Relaxed point defects in RuSi (P213)

Each is one defect in a periodic cell, named by the atoms that it adds and removes. Nearby atoms may have rearranged, and its site needn't be the most stable one. Unless it was free, the lattice is the bulk crystal's, which may come from another functional.

One interstitial B atom (BRu80Si80, charge +3), relaxed in r2SCAN:
161
Lattice="4.7053 9.4105 9.4105 9.4105 -4.7053 9.4105 4.7053 9.4105 -9.4105" pbc="T T T"
Ru 6.499 8.858 -6.498
Si 5.112 7.496 -5.146
Si 7.47 8.996 -4.288
Si 7.471 13.708 -4.272
Ru 5.286 5.29 -4.188
Ru 5.267 9.977 -4.143
Ru 4.142 7.65 -2.927
Ru 8.853 7.621 -2.912
Ru 8.849 12.328 -2.911
Si 6.675 6.661 -2.798
Si 6.642 11.352 -2.766
Si 4.399 5.363 -2.053
Si 8.994 5.113 -1.939
Si 8.998 9.827 -1.934
Si 8.998 14.531 -1.938
Ru 6.515 4.125 -1.829
Ru 6.49 8.845 -1.79
Ru 11.199 8.846 -1.786
B 3.796 3.763 -0.942
Ru 2.979 1.812 -0.58
Ru 7.581 6.48 -0.56
Ru 12.321 6.489 -0.562
Ru 7.615 11.199 -0.566
Si 5.117 7.478 -0.413
Si 9.805 7.47 -0.42
Si 9.819 12.18 -0.416
Si 5.37 2.666 -0.258
Si 7.473 4.291 0.413
Si 12.171 4.297 0.412
Si 7.465 9.003 0.414
Si 12.156 8.997 0.419
Si 7.473 13.706 0.412
Ru 0.595 0.582 0.549
Ru 5.143 5.147 0.453
Si 2.672 4.429 0.647
Ru 9.961 5.271 0.556
Ru 5.261 9.965 0.566
Ru 9.964 9.974 0.566
Ru 9.971 14.689 0.562
Ru 4.121 2.871 1.831
Ru 8.844 2.914 1.789
Ru 4.143 7.59 1.775
Ru 8.828 7.617 1.778
Ru 13.543 7.625 1.793
Ru 8.845 12.328 1.786
Ru 8.851 17.05 1.779
Si 6.617 6.621 1.915
Si 11.338 6.647 1.933
Si 6.641 11.35 1.933
Si 11.341 11.354 1.934
Si 11.35 16.061 1.933
Si 1.919 1.925 1.976
Si 6.665 1.9 1.983
Si 8.99 14.537 2.749
Si 4.293 0.393 2.799
Si 4.288 5.111 2.779
Si 8.995 5.119 2.761
Si 13.701 5.131 2.755
Si 8.981 9.821 2.761
Si 13.677 9.823 2.783
Ru 6.48 4.141 2.886
Ru 11.194 4.147 2.908
Ru 6.484 8.836 2.912
Ru 11.182 8.851 2.92
Ru 11.2 13.561 2.906
Ru 12.322 1.802 4.132
Ru 7.609 6.488 4.123
Ru 12.318 6.5 4.135
Ru 7.608 11.203 4.144
Ru 12.318 11.205 4.143
Ru 12.335 15.913 4.135
Ru 2.911 1.786 4.161
Ru 7.632 1.786 4.157
Si 5.116 2.764 4.298
Si 9.829 2.767 4.292
Si 5.117 7.466 4.292
Si 9.809 7.471 4.279
Si 14.513 7.47 4.299
Si 9.821 12.188 4.263
Si 14.525 12.18 4.286
Si 7.474 -0.417 5.134
Si 7.467 4.292 5.107
Si 12.164 4.31 5.102
Si 7.465 8.991 5.106
Si 12.162 9.001 5.12
Si 7.475 13.711 5.085
Si 12.198 13.704 5.099
Ru 5.271 0.565 5.278
Ru 9.987 0.554 5.304
Ru 5.268 5.262 5.263
Ru 9.965 5.274 5.262
Ru 5.26 9.963 5.264
Ru 9.954 10.003 5.277
Ru 14.676 9.978 5.267
Ru 14.682 14.678 5.275
Ru 8.863 -1.794 6.507
Ru 8.844 2.922 6.492
Ru 4.142 7.622 6.492
Ru 8.842 7.618 6.477
Ru 13.546 7.624 6.493
Ru 13.561 12.323 6.488
Ru 8.827 12.378 6.498
Si 6.649 -2.766 6.645
Si 6.642 1.945 6.647
Si 11.332 1.983 6.622
Si 6.639 6.646 6.639
Si 11.345 6.648 6.636
Si 6.622 11.327 6.619
Si 11.375 11.333 6.628
Si 16.056 11.35 6.644
Si 8.983 0.42 7.488
Si 8.984 5.126 7.462
Si 13.705 5.139 7.471
Si 8.995 9.792 7.471
Si 13.713 9.814 7.466
Ru 6.493 4.147 7.621
Ru 11.189 4.167 7.61
Ru 11.2 8.849 7.615
Ru 15.907 8.847 7.623
Ru 6.503 8.861 7.613
Ru 15.905 13.553 7.62
Ru 11.23 -0.573 7.678
Ru 7.609 1.795 8.848
Ru 12.285 1.835 8.826
Ru 7.62 6.503 8.843
Ru 12.327 6.501 8.846
Ru 17.032 11.204 8.844
Ru 12.348 11.196 8.852
Si 9.79 -1.929 8.996
Si 9.801 2.797 8.99
Si 5.121 7.477 8.988
Si 9.826 7.463 8.991
Si 14.534 7.469 8.998
Si 14.546 12.179 9.002
Si 7.466 4.303 9.822
Si 12.175 4.297 9.817
Si 7.486 8.985 9.826
Si 12.201 8.975 9.817
Ru 9.931 0.586 9.99
Ru 9.977 5.271 9.973
Ru 9.997 9.927 9.999
Ru 14.682 9.97 9.979
Ru 8.837 2.928 11.201
Ru 8.852 7.616 11.202
Ru 13.557 7.616 11.204
Si 16.059 11.356 11.34
Si 11.315 1.977 11.365
Si 11.354 6.643 11.351
Si 9 5.126 12.174
Si 13.695 5.105 12.172
Si 13.707 9.818 12.183
Ru 11.193 -0.557 12.348
Ru 11.201 4.153 12.327
Ru 11.209 8.837 12.342
Ru 15.899 8.849 12.328
Ru 12.324 1.789 13.55
Ru 12.333 6.492 13.555
Si 9.831 7.469 13.709
Si 14.527 7.471 13.701
Si 12.175 4.291 14.533
Si 13.699 5.115 16.884
